Relaxed point defects in Ag5Ga6O12 (P21/m)

Each is one defect in a periodic cell, named by the atoms that it adds and removes. Nearby atoms may have rearranged, and its site needn't be the most stable one. Unless it was free, the lattice is the bulk crystal's, which may come from another functional.

One O vacancy (Ag40Ga48O95), relaxed in r2SCAN:
183
Lattice="0 11.8913 0 -10.3027 -5.9456 -0.0428 10.3475 17.8369 18.4772" pbc="T T T"
Ag -5.165 -0.001 -0.019
Ag -7.756 1.492 -0.028
Ag -5.164 2.972 -0.011
Ag -7.722 4.466 -0.034
Ag -2.578 4.459 0.012
Ag -5.166 5.945 -0.021
Ag -2.57 10.404 -0.009
O -5.168 -0.02 2.042
O -7.787 1.482 2.043
O -2.639 1.483 2.049
O -5.171 5.92 2.043
O -7.789 7.426 2.032
O -2.639 7.425 2.044
O -5.17 8.931 2.035
O -7.731 -1.489 2.055
O -5.168 2.985 2.05
O -0.018 2.983 2.057
O -7.729 4.452 2.057
O -2.588 4.453 2.087
O -0.013 5.927 2.057
O -0.012 8.927 2.055
O -2.586 10.4 2.072
O -0.016 11.87 2.051
Ga -4.312 10.4 3.045
Ga -6.884 0.024 3.089
Ga -4.359 1.481 3.102
Ga -6.884 2.939 3.095
Ga -1.735 2.937 3.104
Ga -4.315 4.454 3.06
Ga 0.843 4.454 3.062
Ga -6.887 5.968 3.09
Ga -1.735 5.972 3.096
Ga -4.365 7.427 3.088
Ga 0.792 7.427 3.12
Ga -6.887 8.885 3.084
Ga -1.735 8.882 3.09
Ga 0.843 10.4 3.06
Ga -1.734 11.916 3.096
Ga 0.792 13.372 3.112
O -6.047 1.479 4.044
O -6.049 7.429 4.035
O -3.47 2.97 4.079
O -6.032 4.455 4.072
O -0.879 4.459 4.062
O -3.474 5.943 4.068
O 1.68 5.937 4.097
O -0.9 7.428 4.051
O -3.473 8.914 4.06
O 1.678 8.918 4.097
O -6.029 10.399 4.058
O -0.879 10.395 4.057
O -3.469 11.881 4.071
O 1.675 11.88 4.089
O -0.896 13.371 4.055
O 1.677 14.864 4.089
Ag -3.416 2.943 6.144
Ag -6.019 4.454 6.136
Ag -0.868 4.515 6.107
Ag -3.441 5.967 6.126
Ag -3.435 8.886 6.118
Ag -0.874 10.346 6.102
Ag -6.009 10.395 6.116
Ag -3.416 11.913 6.136
Ag 1.734 5.953 6.161
Ag 1.735 8.893 6.16
Ag 1.691 11.916 6.159
Ag 1.693 14.833 6.16
O -0.874 10.348 8.147
O -3.343 5.948 8.174
O -0.772 7.448 8.23
O -3.347 8.904 8.166
O 1.796 8.902 8.213
O 4.293 10.41 8.23
O -3.329 11.917 8.19
O 4.494 13.373 8.176
O -3.317 14.833 8.199
O 4.303 16.33 8.208
O -0.843 16.408 8.163
O 1.778 17.81 8.227
O 1.759 11.968 8.252
O 1.747 14.798 8.266
O 4.388 19.317 8.301
O -0.658 13.357 8.407
Ga 2.845 13.368 8.989
Ga -2.47 7.433 9.145
Ga -0.011 11.733 9.1
Ga -0.025 14.98 9.067
Ga -5.065 5.931 9.191
Ga 0.042 6.004 9.178
Ga -5.057 8.916 9.182
Ga 0.059 8.894 9.214
Ga -5.085 11.892 9.2
Ga -2.474 13.366 9.229
Ga -5.091 14.857 9.207
Ga 2.692 19.318 9.198
Ga -2.589 10.388 9.252
Ga 2.595 10.403 9.294
Ga 2.633 16.337 9.251
Ga -2.59 16.36 9.263
O -4.277 4.453 10.163
O -1.66 5.927 10.219
O -4.188 7.426 10.2
O 0.963 7.421 10.237
O -1.674 8.93 10.224
O -4.283 10.399 10.151
O 0.871 10.429 10.162
O -1.659 11.85 10.229
O 3.439 11.935 10.218
O -4.181 13.374 10.235
O 3.436 14.811 10.21
O -1.641 14.891 10.228
O 0.883 16.29 10.19
O 3.468 8.94 10.273
O 3.467 17.794 10.257
Ag -1.664 8.949 12.274
Ag -1.653 11.851 12.283
Ag 3.494 11.9 12.283
Ag 6.083 13.381 12.298
Ag 3.493 14.832 12.28
Ag -1.675 14.877 12.288
Ag 0.894 16.316 12.277
Ag -1.685 17.831 12.279
Ag 3.518 17.811 12.311
Ag 6.079 19.319 12.324
Ag 0.934 19.354 12.293
Ag 3.505 20.849 12.318
O -1.66 8.918 14.333
O -1.665 11.891 14.336
O 3.502 11.898 14.347
O 0.9 13.398 14.348
O -1.666 14.882 14.347
O 3.493 14.863 14.348
O -1.66 17.837 14.349
O 0.905 10.393 14.362
O 6.053 13.383 14.364
O 0.906 16.363 14.353
O 6.063 16.36 14.392
O 3.487 17.849 14.374
O 0.907 19.323 14.357
O 6.045 19.327 14.382
O 3.495 20.808 14.372
O 6.064 22.295 14.405
Ga 1.731 11.896 15.247
Ga -0.773 10.411 15.32
Ga -0.782 13.381 15.309
Ga 1.752 14.832 15.315
Ga 6.902 14.899 15.336
Ga 4.375 16.349 15.331
Ga 6.911 17.813 15.347
Ga 1.754 20.859 15.331
Ga 4.372 22.307 15.344
Ga 6.895 23.761 15.344
Ga 4.333 13.378 15.378
Ga -0.811 16.354 15.366
Ga 1.771 17.837 15.364
Ga -0.822 19.329 15.352
Ga 4.337 19.331 15.396
Ga 6.901 20.837 15.356
O 0.03 11.901 16.369
O 2.627 13.373 16.363
O 0.038 14.888 16.368
O 5.186 14.853 16.386
O 2.625 16.341 16.35
O 7.803 16.347 16.395
O 0.047 17.845 16.358
O 5.183 17.853 16.397
O 2.605 19.336 16.368
O 7.769 19.329 16.362
O 0.034 20.787 16.369
O 5.187 20.798 16.405
O 2.649 22.313 16.365
O 7.79 22.307 16.418
O 5.191 23.807 16.394
O 7.755 25.273 16.366
Ag 2.594 13.371 18.435
Ag 5.181 14.865 18.449
Ag 2.62 16.343 18.441
Ag 7.747 19.323 18.445
Ag 7.739 25.269 18.446
Ag 10.337 17.835 18.466
Ag 10.335 20.815 18.472
Ag 10.34 23.781 18.472
Ag 10.336 26.753 18.472
